Relaxed structures from a DFT study of a vacancy of O at the 180° domain wall on (010) in polar orthorhombic (Pca21) Hf0.5Zr0.5O2

They can include metastable forms and reference structures, such as a clean host or a free molecule. Learned potentials proposed many of the starting structures, and made any amorphous part.

The defect with the wall at one place (Hf28O111Zr28), relaxed in r2SCAN+rVV10:
167
Lattice="5.0325 5.3034 0 -5.0325 5.3034 0 0.0008 0.0001 35.5588" pbc="T T T"
O -1.206 1.386 0.211
O -3.738 6.574 0.215
O 1.295 6.574 0.215
O -1.206 6.69 0.211
Hf 0.076 2.833 1.168
Zr -2.442 5.127 1.173
Zr 2.59 5.127 1.173
Hf 0.075 8.136 1.168
O -3.097 3.312 2.138
O 1.935 3.312 2.138
O -0.571 4.595 2.167
O -0.571 9.899 2.167
O -0.557 1.944 2.896
O -3.085 5.966 2.922
O 1.948 5.966 2.922
O -0.557 7.247 2.897
Hf 0.107 0.173 3.889
Hf 0.107 5.477 3.889
Zr -2.408 7.787 3.883
Zr 2.624 7.786 3.883
O -1.144 3.878 4.883
O -3.675 4.078 4.882
O 1.357 4.078 4.882
O -1.144 9.181 4.883
O -1.144 1.224 5.265
O -1.144 6.527 5.265
O -3.675 6.733 5.266
O 1.357 6.733 5.266
Hf 0.104 2.822 6.256
Zr -2.411 5.139 6.263
Zr 2.621 5.139 6.263
Hf 0.105 8.125 6.257
O -3.114 3.334 7.25
O 1.919 3.334 7.25
O -0.586 4.576 7.277
O -0.587 9.88 7.277
O -0.583 1.925 7.957
O -3.109 5.985 7.984
O 1.923 5.985 7.985
O -0.583 7.229 7.958
Hf 0.111 0.17 8.974
Hf 0.111 5.473 8.975
Zr -2.404 7.793 8.968
Zr 2.628 7.793 8.969
O -1.137 3.871 9.976
O -3.668 4.089 9.976
O 1.365 4.089 9.977
O -1.137 9.174 9.978
O -1.136 1.219 10.347
O 1.365 1.438 10.347
O -1.136 6.523 10.347
O 1.365 6.74 10.349
Hf 0.113 2.822 11.348
Hf 0.112 8.125 11.348
Zr -2.403 5.143 11.353
Zr 2.63 5.142 11.354
O -3.109 3.337 12.34
O 1.921 3.338 12.347
O -0.582 4.577 12.368
O -0.583 9.879 12.37
O -0.583 1.924 13.044
O -0.581 7.23 13.047
O -3.11 5.99 13.068
O 1.929 5.989 13.074
Hf 0.117 0.173 14.061
Hf 0.12 5.47 14.065
Zr -2.397 7.797 14.062
Zr 2.631 7.798 14.056
O -1.13 3.87 15.064
O -3.665 4.091 15.059
O 1.365 4.095 15.077
O -1.134 9.178 15.072
O -1.117 1.238 15.448
O -1.128 6.511 15.438
O -3.656 6.739 15.435
O 1.371 6.747 15.437
Hf 0.118 2.82 16.428
Zr -2.405 5.131 16.44
Hf 0.108 8.116 16.436
Zr 2.649 5.168 16.467
O -3.118 3.321 17.415
O 1.921 3.336 17.418
O -0.606 4.515 17.483
O -0.574 9.905 17.458
O -0.611 7.211 18.119
O -3.13 5.968 18.158
O 1.895 5.982 18.173
Zr -2.46 7.778 19.144
Zr 2.601 7.776 19.141
Hf 0.11 0.146 19.162
Hf 0.078 5.469 19.167
O -1.16 3.867 20.147
O 1.341 4.074 20.145
O -1.166 9.161 20.141
O -3.691 4.073 20.153
O -1.167 6.522 20.524
O 3.872 6.52 20.457
O 1.337 6.71 20.546
O -3.688 6.705 20.553
Hf 0.096 2.822 21.507
Zr -2.423 5.123 21.535
Zr 2.613 5.129 21.517
Hf 0.085 8.117 21.515
O -3.104 3.308 22.491
O 1.933 3.312 22.485
O -0.569 4.587 22.514
O -0.568 9.899 22.502
O -0.591 1.929 23.219
O -0.585 7.241 23.241
O -3.104 5.958 23.28
O 1.927 5.955 23.272
Hf 0.066 0.176 24.235
Hf 0.068 5.479 24.238
Zr -2.452 7.776 24.233
Zr 2.58 7.772 24.231
O 1.288 3.919 25.194
O -1.213 4.032 25.195
O 3.82 4.034 25.194
O 1.287 9.222 25.194
O -1.184 1.268 25.621
O 1.313 1.384 25.623
O -1.185 6.571 25.627
O 1.315 6.686 25.624
Hf 0.035 2.83 26.58
Zr -2.479 5.124 26.583
Zr 2.554 5.125 26.584
Hf 0.036 8.133 26.579
O -1.826 3.308 27.547
O -1.826 8.612 27.546
O -4.352 4.595 27.576
O 0.682 4.595 27.576
O 0.671 1.944 28.311
O -1.834 5.962 28.335
O 3.2 5.963 28.334
O 0.671 7.247 28.311
Hf 0.013 0.172 29.301
Hf 0.013 5.476 29.301
Zr -2.503 7.781 29.295
Zr 2.529 7.782 29.295
O 1.266 3.882 30.286
O -1.235 4.068 30.284
O 3.797 4.069 30.284
O 1.266 9.185 30.286
O -1.236 1.417 30.682
O -3.767 6.533 30.681
O 1.266 6.533 30.68
O -1.236 6.721 30.682
Hf 0.015 2.824 31.663
Zr -2.502 5.131 31.669
Zr 2.531 5.131 31.669
Hf 0.015 8.128 31.663
O -1.83 3.312 32.631
O -1.83 8.616 32.631
O -4.358 4.595 32.656
O 0.674 4.595 32.656
O 0.686 1.945 33.39
O -1.821 5.961 33.419
O 3.212 5.961 33.419
O 0.686 7.248 33.39
Hf 0.042 0.181 34.385
Hf 0.042 5.484 34.385
Zr -2.472 7.778 34.38
Zr 2.56 7.778 34.38
O -1.177 3.922 35.34
O -3.709 4.038 35.343
O 1.324 4.038 35.343
O -1.177 9.225 35.34
